Relaxed structures: P-3m1 Sb2Te(0001) on R-3m Ba2NF(10-11)

10 cells of Sb2Te(0001) on 6 of Ba2NF(10-11), with [1-210] along [2-31-1]; the film is strained by +3.7% and −4.9% in the plane and +1.5% along its normal. The learned potential PET-MAD placed the film on the substrate, for up to three pairs of terminations. DFT then relaxed up to 6 Å on each side of the interface, with the rest of the substrate held and the rest of the film rigid, and the same atoms of each slab alone.

The interface (84 Ba, 42 F, 42 N, 60 Sb and 30 Te atoms), relaxed in r2SCAN+rVV10:
258
Lattice="-5.9652 -6.6691 0 11.9303 -13.3381 0 0 0 56" pbc="T T F"
F 2 -13.469 7.543
F 9.954 -13.469 7.543
F 0.012 -6.8 7.543
Ba 5.876 -18.354 7.942
Ba 0.107 -11.715 7.906
Ba 3.888 -11.685 7.942
Ba 8.06 -11.715 7.906
Ba -1.882 -5.046 7.906
Ba 1.899 -5.016 7.942
N 3.959 -17.058 8.898
N 1.971 -10.388 8.898
N -0.018 -3.719 8.898
N 7.947 -16.996 9.02
N -1.995 -10.327 9.02
N 5.958 -10.327 9.02
Ba 1.967 -15.211 9.497
Ba 9.921 -15.211 9.497
Ba -0.021 -8.542 9.497
Ba 5.986 -15.238 9.713
Ba -3.956 -8.569 9.713
Ba 3.997 -8.569 9.713
F 5.991 -19.853 10.312
F -0.012 -13.215 10.284
F 4.002 -13.184 10.312
F 7.942 -13.215 10.284
F -2 -6.546 10.284
F 2.014 -6.515 10.312
Ba 5.985 -11.302 11.332
Ba -3.956 -4.633 11.332
Ba 3.997 -4.633 11.332
Ba 1.959 -11.281 11.366
Ba 9.912 -11.281 11.366
Ba -0.029 -4.612 11.366
N 5.955 -16.239 12.141
N 3.966 -9.57 12.141
N 1.978 -2.901 12.141
N 0.032 -9.582 12.313
N 7.985 -9.582 12.313
N -1.957 -2.913 12.313
Ba 3.977 -14.625 13.074
Ba 7.954 -14.625 13.074
Ba -1.988 -7.956 13.074
Ba 1.988 -7.956 13.074
Ba 5.965 -7.956 13.074
Ba 0 -1.287 13.074
F 1.988 -12.671 13.898
F 5.965 -12.671 13.898
F 9.942 -12.671 13.898
F -3.977 -6.002 13.898
F 0 -6.002 13.898
F 3.977 -6.002 13.898
Ba 5.965 -17.387 14.722
Ba 0 -10.718 14.722
Ba 3.977 -10.718 14.722
Ba 7.953 -10.718 14.722
Ba -1.988 -4.049 14.722
Ba 1.988 -4.049 14.722
N 3.977 -15.71 15.594
N 7.953 -15.71 15.594
N -1.988 -9.04 15.594
N 1.988 -9.04 15.594
N 5.965 -9.04 15.594
N 0 -2.371 15.594
Ba 1.988 -14.032 16.466
Ba 5.965 -14.032 16.466
Ba 9.942 -14.032 16.466
Ba -3.977 -7.363 16.466
Ba 0 -7.363 16.466
Ba 3.977 -7.363 16.466
F 5.965 -18.748 17.29
F 0 -12.079 17.29
F 3.977 -12.079 17.29
F 7.954 -12.079 17.29
F -1.988 -5.41 17.29
F 1.988 -5.41 17.29
Ba 3.977 -16.794 18.114
Ba 7.954 -16.794 18.114
Ba -1.988 -10.125 18.114
Ba 1.988 -10.125 18.114
Ba 5.965 -10.125 18.114
Ba 0 -3.456 18.114
N 1.988 -15.117 18.987
N 5.965 -15.117 18.987
N 9.942 -15.117 18.987
N -3.977 -8.448 18.987
N 0 -8.448 18.987
N 3.977 -8.448 18.987
Ba 3.977 -13.439 19.859
Ba 7.953 -13.439 19.859
Ba -1.988 -6.77 19.859
Ba 1.988 -6.77 19.859
Ba 5.965 -6.77 19.859
Ba 0 -0.101 19.859
F 1.988 -11.486 20.683
F 5.965 -11.486 20.683
F 9.942 -11.486 20.683
F -3.977 -4.817 20.683
F 0 -4.817 20.683
F 3.977 -4.817 20.683
Ba 5.965 -16.201 21.507
Ba 0 -9.532 21.507
Ba 3.977 -9.532 21.507
Ba 7.953 -9.532 21.507
Ba -1.988 -2.863 21.507
Ba 1.988 -2.863 21.507
N 3.977 -14.524 22.379
N 7.954 -14.524 22.379
N -1.988 -7.855 22.379
N 1.988 -7.855 22.379
N 5.965 -7.855 22.379
N 0 -1.186 22.379
Ba 1.988 -12.846 23.251
Ba 5.965 -12.846 23.251
Ba 9.942 -12.846 23.251
Ba -3.977 -6.177 23.251
Ba 0 -6.177 23.251
Ba 3.977 -6.177 23.251
F 5.965 -17.562 24.075
F 0 -10.893 24.075
F 3.977 -10.893 24.075
F 7.954 -10.893 24.075
F -1.988 -4.224 24.075
F 1.988 -4.224 24.075
Ba 3.977 -15.608 24.899
Ba 7.953 -15.608 24.899
Ba -1.988 -8.939 24.899
Ba 1.988 -8.939 24.899
Ba 5.965 -8.939 24.899
Ba 0 -2.27 24.899
N 2.006 -13.989 25.745
N 5.956 -13.992 25.658
N -3.992 -7.316 25.673
N 3.958 -7.296 25.677
N 9.959 -13.994 25.767
N 0.019 -7.301 25.757
Ba 0.024 -12.223 26.648
Ba 5.997 -18.955 26.682
Ba 7.937 -12.248 26.661
Ba -1.953 -5.55 26.667
Ba 2.034 -5.592 26.718
Ba 3.998 -12.27 26.786
F 6.009 -10.326 27.194
F -1.929 -10.296 27.292
F 8.005 -17.001 27.35
F 1.958 -10.321 27.41
F 3.966 -17.088 27.556
F 0.001 -3.668 27.566
Ba 1.918 -15.159 28.317
Ba 5.988 -15.172 28.301
Ba 3.999 -8.462 28.305
Ba 9.907 -15.072 28.388
Ba -3.936 -8.443 28.356
Ba -0.032 -8.422 28.365
N 3.914 -13.623 28.988
N 0.067 -13.231 28.967
N 7.934 -13.217 28.996
N 1.993 -6.811 28.996
N -1.917 -6.532 28.974
N -0.028 -0.089 28.992
F 4.19 -10.609 29.629
F 2.278 -3.746 29.929
F 6.146 -16.997 30.041
Ba 10.026 -11.915 30.11
Ba 2.119 -12.135 30.193
Ba 0.195 -5.312 30.165
Ba 3.991 -5.588 30.319
Ba -4.051 -5.502 30.264
Ba 5.844 -12.408 30.378
Te 8.861 -15.11 32.984
Te -0.677 -9.799 33.002
Te 4.674 -14.49 33.103
Te 0.502 -13.801 33.058
Te 7.773 -11.05 33.093
Te 3.513 -10.465 33.148
Te -1.857 -5.795 33.15
Te 1.076 -2.466 33.06
Te 5.887 -18.494 33.244
Te 2.225 -6.521 33.19
Sb 1.067 -11.428 34.719
Sb -1.282 -3.371 34.736
Sb 6.516 -16.043 34.829
Sb 9.444 -12.763 34.821
Sb 5.235 -12.131 34.829
Sb 2.856 -4.093 34.754
Sb 2.305 -15.389 34.854
Sb 4.091 -8.088 34.936
Sb -0.109 -7.434 34.907
Sb -4.28 -6.795 34.917
Te 4.207 -17.003 36.72
Te 3.009 -12.98 36.735
Te 6.008 -9.68 36.737
Te 4.792 -5.673 36.746
Te 0.61 -5.001 36.717
Te -3.549 -4.355 36.748
Te 7.184 -13.687 36.767
Te 1.826 -9.01 36.753
Te -2.357 -8.379 36.782
Te -0.572 -1.002 36.754
Sb 6.096 -18.642 38.735
Sb 9.079 -15.308 38.735
Sb 4.904 -14.641 38.735
Sb 0.728 -13.974 38.735
Sb 7.886 -11.306 38.735
Sb 3.71 -10.639 38.735
Sb -0.465 -9.973 38.735
Sb 2.517 -6.638 38.735
Sb -1.658 -5.971 38.735
Sb 1.324 -2.637 38.735
Te 6.726 -16.222 40.435
Te 2.55 -15.555 40.435
Te 9.709 -12.887 40.435
Te 5.533 -12.22 40.435
Te 1.357 -11.553 40.435
Te 4.34 -8.219 40.435
Te 0.164 -7.552 40.435
Te -4.011 -6.885 40.435
Te 3.147 -4.218 40.435
Te -1.029 -3.551 40.435
Sb 4.247 -17.049 43.056
Sb 7.229 -13.714 43.056
Sb 3.054 -13.047 43.056
Sb 6.036 -9.713 43.056
Sb 1.861 -9.046 43.056
Sb -2.315 -8.379 43.056
Sb 4.843 -5.711 43.056
Sb 0.668 -5.044 43.056
Sb -3.508 -4.377 43.056
Sb -0.525 -1.043 43.056
Sb 6.098 -18.646 44.572
Sb 9.08 -15.311 44.572
Sb 4.905 -14.644 44.572
Sb 0.729 -13.977 44.572
Sb 7.887 -11.31 44.572
Sb 3.712 -10.643 44.572
Sb -0.464 -9.976 44.572
Sb 2.518 -6.641 44.572
Sb -1.657 -5.974 44.572
Sb 1.326 -2.64 44.572
Sb 6.772 -16.237 46.913
Sb 2.597 -15.57 46.913
Sb 9.755 -12.902 46.913
Sb 5.579 -12.235 46.913
Sb 1.404 -11.568 46.913
Sb 4.386 -8.234 46.913
Sb 0.211 -7.567 46.913
Sb -3.965 -6.9 46.913
Sb 3.193 -4.232 46.913
Sb -0.982 -3.566 46.913
Sb 4.445 -17.167 48.438
Sb 7.427 -13.833 48.438
Sb 3.252 -13.166 48.438
Sb 6.234 -9.831 48.438
Sb 2.059 -9.164 48.438
Sb -2.117 -8.497 48.438
Sb 5.041 -5.83 48.438
Sb 0.865 -5.163 48.438
Sb -3.31 -4.496 48.438
Sb -0.327 -1.161 48.438

The slab of R-3m Ba2NF(10-11) alone (84 Ba, 42 F and 42 N atoms), relaxed in r2SCAN+rVV10:
168
Lattice="-5.9652 -6.6691 0 11.9303 -13.3381 0 0 0 36" pbc="T T F"
F 2 -13.469 6.554
F 9.954 -13.469 6.554
F 0.012 -6.8 6.554
Ba 0.107 -11.715 6.917
Ba 8.06 -11.715 6.917
Ba -1.882 -5.046 6.917
Ba 5.876 -18.354 6.953
Ba 3.888 -11.685 6.953
Ba 1.899 -5.016 6.953
N 3.959 -17.058 7.909
N 1.971 -10.388 7.909
N -0.018 -3.719 7.909
N 7.947 -16.996 8.03
N -1.995 -10.327 8.03
N 5.958 -10.327 8.03
Ba 1.967 -15.211 8.508
Ba 9.921 -15.211 8.508
Ba -0.021 -8.542 8.508
Ba 5.986 -15.238 8.723
Ba -3.956 -8.569 8.723
Ba 3.997 -8.569 8.723
F 5.991 -19.853 9.323
F -0.012 -13.215 9.295
F 4.002 -13.184 9.323
F 7.942 -13.215 9.295
F -2 -6.546 9.295
F 2.014 -6.515 9.323
Ba 5.985 -11.302 10.343
Ba -3.956 -4.633 10.343
Ba 3.997 -4.633 10.343
Ba 1.959 -11.281 10.377
Ba 9.912 -11.281 10.377
Ba -0.029 -4.612 10.377
N 5.955 -16.239 11.152
N 3.966 -9.57 11.152
N 1.978 -2.901 11.152
N 0.032 -9.582 11.324
N 7.985 -9.582 11.324
N -1.957 -2.913 11.324
Ba 3.977 -14.625 12.084
Ba 7.954 -14.625 12.084
Ba -1.988 -7.956 12.084
Ba 1.988 -7.956 12.084
Ba 5.965 -7.956 12.084
Ba 0 -1.287 12.084
F 1.988 -12.671 12.909
F 5.965 -12.671 12.909
F 9.942 -12.671 12.909
F -3.977 -6.002 12.909
F 0 -6.002 12.909
F 3.977 -6.002 12.909
Ba 5.965 -17.387 13.732
Ba 0 -10.718 13.732
Ba 3.977 -10.718 13.732
Ba 7.953 -10.718 13.732
Ba -1.988 -4.049 13.732
Ba 1.988 -4.049 13.732
N 3.977 -15.71 14.605
N 7.953 -15.71 14.605
N -1.988 -9.04 14.605
N 1.988 -9.04 14.605
N 5.965 -9.04 14.605
N 0 -2.371 14.605
Ba 1.988 -14.032 15.477
Ba 5.965 -14.032 15.477
Ba 9.942 -14.032 15.477
Ba -3.977 -7.363 15.477
Ba 0 -7.363 15.477
Ba 3.977 -7.363 15.477
F 5.965 -18.748 16.301
F 0 -12.079 16.301
F 3.977 -12.079 16.301
F 7.954 -12.079 16.301
F -1.988 -5.41 16.301
F 1.988 -5.41 16.301
Ba 3.977 -16.794 17.125
Ba 7.954 -16.794 17.125
Ba -1.988 -10.125 17.125
Ba 1.988 -10.125 17.125
Ba 5.965 -10.125 17.125
Ba 0 -3.456 17.125
N 1.988 -15.117 17.997
N 5.965 -15.117 17.997
N 9.942 -15.117 17.997
N -3.977 -8.448 17.997
N 0 -8.448 17.997
N 3.977 -8.448 17.997
Ba 3.977 -13.439 18.87
Ba 7.953 -13.439 18.87
Ba -1.988 -6.77 18.87
Ba 1.988 -6.77 18.87
Ba 5.965 -6.77 18.87
Ba 0 -0.101 18.87
F 1.988 -11.486 19.694
F 5.965 -11.486 19.694
F 9.942 -11.486 19.694
F -3.977 -4.817 19.694
F 0 -4.817 19.694
F 3.977 -4.817 19.694
Ba 5.965 -16.201 20.518
Ba 0 -9.532 20.518
Ba 3.977 -9.532 20.518
Ba 7.953 -9.532 20.518
Ba -1.988 -2.863 20.518
Ba 1.988 -2.863 20.518
N 3.977 -14.524 21.39
N 7.954 -14.524 21.39
N -1.988 -7.855 21.39
N 1.988 -7.855 21.39
N 5.965 -7.855 21.39
N 0 -1.186 21.39
Ba 1.988 -12.846 22.262
Ba 5.965 -12.846 22.262
Ba 9.942 -12.846 22.262
Ba -3.977 -6.177 22.262
Ba 0 -6.177 22.262
Ba 3.977 -6.177 22.262
F 5.965 -17.562 23.086
F 0 -10.893 23.086
F 3.977 -10.893 23.086
F 7.954 -10.893 23.086
F -1.988 -4.224 23.086
F 1.988 -4.224 23.086
Ba 3.977 -15.608 23.91
Ba 7.953 -15.608 23.91
Ba -1.988 -8.939 23.91
Ba 1.988 -8.939 23.91
Ba 5.965 -8.939 23.91
Ba 0 -2.27 23.91
N 5.951 -13.988 24.7
N -3.993 -7.318 24.7
N 3.962 -7.318 24.7
N 2.003 -13.975 24.841
N 9.957 -13.974 24.84
N 0.015 -7.307 24.84
Ba 5.993 -18.902 25.587
Ba -0.023 -12.205 25.624
Ba 4.004 -12.232 25.589
Ba 7.93 -12.203 25.624
Ba 2.017 -5.565 25.588
Ba -2.011 -5.535 25.624
F 3.978 -16.992 26.658
F 7.959 -16.991 26.698
F -1.984 -10.322 26.698
F 1.992 -10.324 26.659
F 5.97 -10.323 26.702
F 0.002 -3.655 26.657
Ba 1.971 -14.965 27.276
Ba 9.924 -14.964 27.276
Ba -0.018 -8.296 27.276
Ba 5.986 -15.013 27.454
Ba -3.957 -8.343 27.455
Ba 3.998 -8.344 27.459
N 0.01 -13.157 27.946
N 7.964 -13.158 27.945
N -1.978 -6.49 27.944
N 5.963 -19.823 28.016
N 3.974 -13.155 28.017
N 1.987 -6.485 28.017
Ba 2.069 -11.804 28.992
Ba 5.882 -11.83 29.032
Ba 10.023 -11.803 28.991
Ba -4.06 -5.158 29.029
Ba 3.894 -5.155 29.029
Ba 0.081 -5.135 28.992
F 5.981 -16.741 29.436
F 3.994 -10.074 29.439
F 2.002 -3.403 29.437

The strained slab of P-3m1 Sb2Te(0001) alone (60 Sb and 30 Te atoms), relaxed in r2SCAN+rVV10:
90
Lattice="-5.9652 -6.6691 0 11.9303 -13.3381 0 0 0 28.8" pbc="T T F"
Te 5.872 -18.473 6.732
Te 8.855 -15.138 6.732
Te 4.679 -14.471 6.733
Te 0.504 -13.804 6.732
Te 7.662 -11.137 6.733
Te 3.486 -10.47 6.732
Te -0.69 -9.803 6.732
Te 2.293 -6.468 6.732
Te -1.883 -5.801 6.732
Te 1.1 -2.467 6.732
Sb 6.504 -16.068 8.41
Sb 2.328 -15.401 8.41
Sb 9.487 -12.733 8.41
Sb 5.311 -12.066 8.41
Sb 1.135 -11.399 8.41
Sb 4.118 -8.065 8.41
Sb -0.058 -7.398 8.41
Sb -4.233 -6.732 8.41
Sb 2.925 -4.064 8.41
Sb -1.25 -3.397 8.41
Te 4.221 -17.01 10.385
Te 7.203 -13.676 10.385
Te 3.027 -13.009 10.385
Te 6.01 -9.675 10.385
Te 1.835 -9.008 10.385
Te -2.341 -8.341 10.385
Te 4.817 -5.673 10.385
Te 0.641 -5.006 10.385
Te -3.534 -4.34 10.385
Te -0.552 -1.005 10.385
Sb 6.111 -18.632 12.348
Sb 9.093 -15.297 12.348
Sb 4.918 -14.631 12.348
Sb 0.742 -13.964 12.348
Sb 7.9 -11.296 12.348
Sb 3.725 -10.629 12.348
Sb -0.451 -9.962 12.348
Sb 2.532 -6.628 12.348
Sb -1.644 -5.961 12.348
Sb 1.339 -2.626 12.348
Te 6.74 -16.212 14.048
Te 2.565 -15.545 14.048
Te 9.723 -12.877 14.048
Te 5.547 -12.21 14.048
Te 1.372 -11.543 14.048
Te 4.354 -8.209 14.048
Te 0.179 -7.542 14.048
Te -3.997 -6.875 14.048
Te 3.161 -4.207 14.048
Te -1.014 -3.54 14.048
Sb 4.261 -17.038 16.669
Sb 7.244 -13.704 16.669
Sb 3.068 -13.037 16.669
Sb 6.051 -9.702 16.669
Sb 1.875 -9.035 16.669
Sb -2.301 -8.368 16.669
Sb 4.857 -5.701 16.669
Sb 0.682 -5.034 16.669
Sb -3.494 -4.367 16.669
Sb -0.511 -1.032 16.669
Sb 6.112 -18.635 18.185
Sb 9.095 -15.301 18.185
Sb 4.919 -14.634 18.185
Sb 0.743 -13.967 18.185
Sb 7.901 -11.299 18.185
Sb 3.726 -10.632 18.185
Sb -0.45 -9.966 18.185
Sb 2.533 -6.631 18.185
Sb -1.643 -5.964 18.185
Sb 1.34 -2.63 18.185
Sb 6.787 -16.226 20.526
Sb 2.611 -15.56 20.526
Sb 9.769 -12.892 20.526
Sb 5.594 -12.225 20.526
Sb 1.418 -11.558 20.526
Sb 4.401 -8.224 20.526
Sb 0.225 -7.557 20.526
Sb -3.951 -6.89 20.526
Sb 3.208 -4.222 20.526
Sb -0.968 -3.555 20.526
Sb 4.459 -17.157 22.051
Sb 7.441 -13.822 22.051
Sb 3.266 -13.155 22.051
Sb 6.248 -9.821 22.051
Sb 2.073 -9.154 22.051
Sb -2.103 -8.487 22.051
Sb 5.056 -5.819 22.051
Sb 0.88 -5.153 22.051
Sb -3.296 -4.486 22.051
Sb -0.313 -1.151 22.051

The interface (84 Ba, 42 F, 42 N, 60 Sb and 30 Te atoms), relaxed in r2SCAN+rVV10:
258
Lattice="-5.9652 -6.6691 0 11.9303 -13.3381 0 0 0 56" pbc="T T F"
F 2 -13.469 7.558
F 9.954 -13.469 7.558
F 0.012 -6.8 7.558
Ba 0.107 -11.715 7.921
Ba 8.06 -11.715 7.921
Ba -1.882 -5.046 7.921
Ba 5.876 -18.354 7.956
Ba 3.888 -11.685 7.956
Ba 1.899 -5.016 7.956
N 3.959 -17.058 8.913
N 1.971 -10.388 8.913
N -0.018 -3.719 8.913
N 7.947 -16.996 9.034
N -1.995 -10.327 9.034
N 5.958 -10.327 9.034
Ba 1.967 -15.211 9.511
Ba 9.921 -15.211 9.511
Ba -0.021 -8.542 9.511
Ba 5.986 -15.238 9.727
Ba -3.956 -8.569 9.727
Ba 3.997 -8.569 9.727
F 5.991 -19.853 10.327
F -0.012 -13.215 10.298
F 4.002 -13.184 10.327
F 7.942 -13.215 10.298
F -2 -6.546 10.298
F 2.014 -6.515 10.327
Ba 5.985 -11.302 11.347
Ba -3.956 -4.633 11.347
Ba 3.997 -4.633 11.347
Ba 1.959 -11.281 11.381
Ba 9.912 -11.281 11.381
Ba -0.029 -4.612 11.381
N 5.955 -16.239 12.155
N 3.966 -9.57 12.155
N 1.978 -2.901 12.155
N 0.032 -9.582 12.328
N 7.985 -9.582 12.328
N -1.957 -2.913 12.328
Ba 3.977 -14.625 13.088
Ba 7.954 -14.625 13.088
Ba -1.988 -7.956 13.088
Ba 1.988 -7.956 13.088
Ba 5.965 -7.956 13.088
Ba 0 -1.287 13.088
F 1.988 -12.671 13.912
F 5.965 -12.671 13.912
F 9.942 -12.671 13.912
F -3.977 -6.002 13.912
F 0 -6.002 13.912
F 3.977 -6.002 13.912
Ba 5.965 -17.387 14.736
Ba 0 -10.718 14.736
Ba 3.977 -10.718 14.736
Ba 7.953 -10.718 14.736
Ba -1.988 -4.049 14.736
Ba 1.988 -4.049 14.736
N 3.977 -15.71 15.609
N 7.953 -15.71 15.609
N -1.988 -9.04 15.609
N 1.988 -9.04 15.609
N 5.965 -9.04 15.609
N 0 -2.371 15.609
Ba 1.988 -14.032 16.481
Ba 5.965 -14.032 16.481
Ba 9.942 -14.032 16.481
Ba -3.977 -7.363 16.481
Ba 0 -7.363 16.481
Ba 3.977 -7.363 16.481
F 5.965 -18.748 17.305
F 0 -12.079 17.305
F 3.977 -12.079 17.305
F 7.954 -12.079 17.305
F -1.988 -5.41 17.305
F 1.988 -5.41 17.305
Ba 3.977 -16.794 18.129
Ba 7.954 -16.794 18.129
Ba -1.988 -10.125 18.129
Ba 1.988 -10.125 18.129
Ba 5.965 -10.125 18.129
Ba 0 -3.456 18.129
N 1.988 -15.117 19.001
N 5.965 -15.117 19.001
N 9.942 -15.117 19.001
N -3.977 -8.448 19.001
N 0 -8.448 19.001
N 3.977 -8.448 19.001
Ba 3.977 -13.439 19.873
Ba 7.953 -13.439 19.873
Ba -1.988 -6.77 19.873
Ba 1.988 -6.77 19.873
Ba 5.965 -6.77 19.873
Ba 0 -0.101 19.873
F 1.988 -11.486 20.697
F 5.965 -11.486 20.697
F 9.942 -11.486 20.697
F -3.977 -4.817 20.697
F 0 -4.817 20.697
F 3.977 -4.817 20.697
Ba 5.965 -16.201 21.521
Ba 0 -9.532 21.521
Ba 3.977 -9.532 21.521
Ba 7.953 -9.532 21.521
Ba -1.988 -2.863 21.521
Ba 1.988 -2.863 21.521
N 3.977 -14.524 22.394
N 7.954 -14.524 22.394
N -1.988 -7.855 22.394
N 1.988 -7.855 22.394
N 5.965 -7.855 22.394
N 0 -1.186 22.394
Ba 1.988 -12.846 23.266
Ba 5.965 -12.846 23.266
Ba 9.942 -12.846 23.266
Ba -3.977 -6.177 23.266
Ba 0 -6.177 23.266
Ba 3.977 -6.177 23.266
F 5.965 -17.562 24.09
F 0 -10.893 24.09
F 3.977 -10.893 24.09
F 7.954 -10.893 24.09
F -1.988 -4.224 24.09
F 1.988 -4.224 24.09
Ba 3.977 -15.608 24.914
Ba 7.953 -15.608 24.914
Ba -1.988 -8.939 24.914
Ba 1.988 -8.939 24.914
Ba 5.965 -8.939 24.914
Ba 0 -2.27 24.914
N 5.939 -13.967 25.695
N -4.002 -7.305 25.683
N 3.97 -7.341 25.678
N 2 -13.998 25.809
N 9.96 -13.979 25.773
N 0.016 -7.308 25.764
Ba -1.988 -5.554 26.641
Ba 6.005 -18.922 26.723
Ba 3.996 -12.266 26.651
Ba -0.027 -12.233 26.689
Ba 7.989 -12.209 26.655
Ba 2.02 -5.618 26.73
F -1.959 -10.309 27.226
F 7.994 -16.956 27.293
F 3.965 -16.991 27.584
F 1.962 -10.401 27.614
F 6.009 -10.363 27.559
F -0.012 -3.725 27.578
Ba 9.893 -15.096 28.338
Ba -3.948 -8.465 28.304
Ba 3.975 -8.491 28.338
Ba 6.003 -15.067 28.388
Ba 1.964 -15.038 28.378
Ba -0.092 -8.44 28.373
N 3.969 -13.321 29.004
N -0.035 -13.239 29.012
N 8.036 -13.193 28.961
N 1.892 -6.849 28.998
N -1.966 -6.535 28.966
N -0.016 -0.152 28.992
F 2.3 -3.795 29.828
F 6.239 -17.092 29.896
Ba 10.114 -12.005 30.136
Ba 2.083 -11.904 30.12
Ba 0.097 -5.272 30.069
Ba 5.922 -11.994 30.157
F 4.066 -10.217 30.209
Ba -4.01 -5.615 30.304
Ba 3.822 -5.742 30.398
Sb 5.214 -16.194 33.116
Sb 7.045 -8.893 33.053
Sb 2.871 -8.205 33.127
Sb -1.307 -7.539 33.097
Sb -2.494 -3.519 33.109
Sb 8.189 -12.875 33.202
Sb -5.554 -6.915 33.221
Sb 1.68 -4.188 33.242
Sb 4.036 -12.223 33.267
Sb -0.091 -11.484 33.25
Sb 7.056 -17.785 34.644
Sb 10.006 -14.48 34.729
Sb 5.856 -13.838 34.742
Sb 1.679 -13.188 34.707
Sb 8.858 -10.434 34.682
Sb 4.724 -9.761 34.666
Sb 0.541 -9.052 34.713
Sb -3.635 -8.427 34.72
Sb 3.49 -5.82 34.737
Sb -0.706 -5.134 34.676
Sb 7.781 -15.388 37.043
Sb 3.605 -14.72 37.038
Sb 10.765 -12.048 37.027
Sb 6.586 -11.382 37.036
Sb 2.412 -10.718 37.028
Sb -1.763 -10.045 37.038
Sb 5.396 -7.386 37.04
Sb 1.223 -6.707 37.036
Sb -2.959 -6.045 37.035
Sb 0.028 -2.712 37.033
Sb 5.443 -16.309 38.568
Sb 8.426 -12.975 38.568
Sb 4.25 -12.308 38.568
Sb 0.075 -11.641 38.568
Sb 7.233 -8.973 38.568
Sb 3.057 -8.306 38.568
Sb -1.118 -7.639 38.568
Sb -5.294 -6.973 38.568
Sb 1.864 -4.305 38.568
Sb -2.311 -3.638 38.568
Te 7.145 -17.804 41.191
Te 10.127 -14.469 41.191
Te 5.952 -13.802 41.191
Te 1.776 -13.135 41.191
Te 8.934 -10.468 41.191
Te 4.759 -9.801 41.191
Te 0.583 -9.134 41.191
Te -3.593 -8.467 41.191
Te 3.566 -5.799 41.191
Te -0.61 -5.132 41.191
Sb 7.775 -15.383 42.893
Sb 3.599 -14.716 42.893
Sb 10.758 -12.048 42.893
Sb 6.582 -11.381 42.893
Sb 2.406 -10.714 42.893
Sb -1.769 -10.047 42.893
Sb 5.389 -7.38 42.893
Sb 1.213 -6.713 42.893
Sb -2.962 -6.046 42.893
Sb 0.02 -2.712 42.893
Te 5.503 -16.344 44.825
Te 8.486 -13.01 44.825
Te 4.311 -12.343 44.825
Te 0.135 -11.676 44.825
Te 7.293 -9.008 44.825
Te 3.117 -8.341 44.825
Te -1.058 -7.674 44.825
Te -5.234 -7.008 44.825
Te 1.924 -4.34 44.825
Te -2.251 -3.673 44.825
Sb 7.378 -17.944 46.811
Sb 10.361 -14.61 46.811
Sb 6.186 -13.943 46.811
Sb 2.01 -13.276 46.811
Sb 9.168 -10.608 46.811
Sb 4.993 -9.941 46.811
Sb 0.817 -9.274 46.811
Sb -3.359 -8.608 46.811
Sb 3.8 -5.94 46.811
Sb -0.376 -5.273 46.811
Te 5.05 -18.886 48.49
Te 8.033 -15.552 48.49
Te 3.857 -14.885 48.49
Te 6.84 -11.55 48.49
Te 2.664 -10.883 48.49
Te -1.512 -10.216 48.49
Te 5.647 -7.549 48.49
Te 1.471 -6.882 48.49
Te -2.704 -6.215 48.49
Te 0.278 -2.881 48.49

The strained slab of P-3m1 Sb2Te(0001) alone (60 Sb and 30 Te atoms), relaxed in r2SCAN+rVV10:
90
Lattice="-5.9652 -6.6691 0 11.9303 -13.3381 0 0 0 28.8" pbc="T T F"
Sb 5.248 -16.216 6.69
Sb 8.232 -12.882 6.691
Sb 4.057 -12.216 6.69
Sb -0.118 -11.549 6.691
Sb 7.039 -8.881 6.69
Sb 2.865 -8.215 6.69
Sb -1.311 -7.549 6.691
Sb -5.488 -6.881 6.692
Sb 1.672 -4.214 6.69
Sb -2.506 -3.546 6.692
Sb 7.079 -17.805 8.226
Sb 10.062 -14.471 8.227
Sb 5.888 -13.805 8.226
Sb 1.712 -13.138 8.226
Sb 8.87 -10.47 8.226
Sb 4.696 -9.804 8.226
Sb 0.52 -9.137 8.226
Sb -3.656 -8.47 8.226
Sb 3.503 -5.803 8.226
Sb -0.674 -5.135 8.226
Sb 7.771 -15.404 10.607
Sb 3.596 -14.738 10.607
Sb 10.754 -12.07 10.607
Sb 6.579 -11.403 10.607
Sb 2.403 -10.736 10.607
Sb -1.773 -10.069 10.607
Sb 5.386 -7.402 10.607
Sb 1.21 -6.735 10.607
Sb -2.966 -6.068 10.607
Sb 0.017 -2.733 10.607
Sb 5.435 -16.331 12.134
Sb 8.418 -12.997 12.134
Sb 4.242 -12.33 12.134
Sb 0.066 -11.663 12.134
Sb 7.224 -8.995 12.134
Sb 3.049 -8.329 12.134
Sb -1.127 -7.662 12.134
Sb -5.302 -6.995 12.134
Sb 1.856 -4.327 12.134
Sb -2.32 -3.66 12.134
Te 7.136 -17.826 14.758
Te 10.119 -14.491 14.758
Te 5.943 -13.824 14.758
Te 1.768 -13.158 14.758
Te 8.926 -10.49 14.758
Te 4.75 -9.823 14.758
Te 0.575 -9.156 14.758
Te -3.601 -8.489 14.758
Te 3.557 -5.822 14.758
Te -0.618 -5.155 14.758
Sb 7.767 -15.405 16.46
Sb 3.591 -14.738 16.46
Sb 10.749 -12.07 16.46
Sb 6.574 -11.403 16.46
Sb 2.398 -10.737 16.46
Sb -1.778 -10.07 16.46
Sb 5.38 -7.402 16.46
Sb 1.205 -6.735 16.46
Sb -2.971 -6.068 16.46
Sb 0.012 -2.734 16.46
Te 5.495 -16.366 18.392
Te 8.478 -13.032 18.392
Te 4.302 -12.365 18.392
Te 0.127 -11.698 18.392
Te 7.285 -9.03 18.392
Te 3.109 -8.364 18.392
Te -1.067 -7.697 18.392
Te -5.242 -7.03 18.392
Te 1.916 -4.362 18.392
Te -2.26 -3.695 18.392
Sb 7.37 -17.966 20.377
Sb 10.353 -14.632 20.377
Sb 6.177 -13.965 20.377
Sb 2.001 -13.298 20.377
Sb 9.16 -10.63 20.377
Sb 4.984 -9.964 20.377
Sb 0.809 -9.297 20.377
Sb -3.367 -8.63 20.377
Sb 3.791 -5.962 20.377
Sb -0.385 -5.295 20.377
Te 5.042 -18.908 22.056
Te 8.024 -15.574 22.056
Te 3.849 -14.907 22.056
Te 6.831 -11.572 22.056
Te 2.656 -10.906 22.056
Te -1.52 -10.239 22.056
Te 5.638 -7.571 22.056
Te 1.463 -6.904 22.056
Te -2.713 -6.237 22.056
Te 0.27 -2.903 22.056
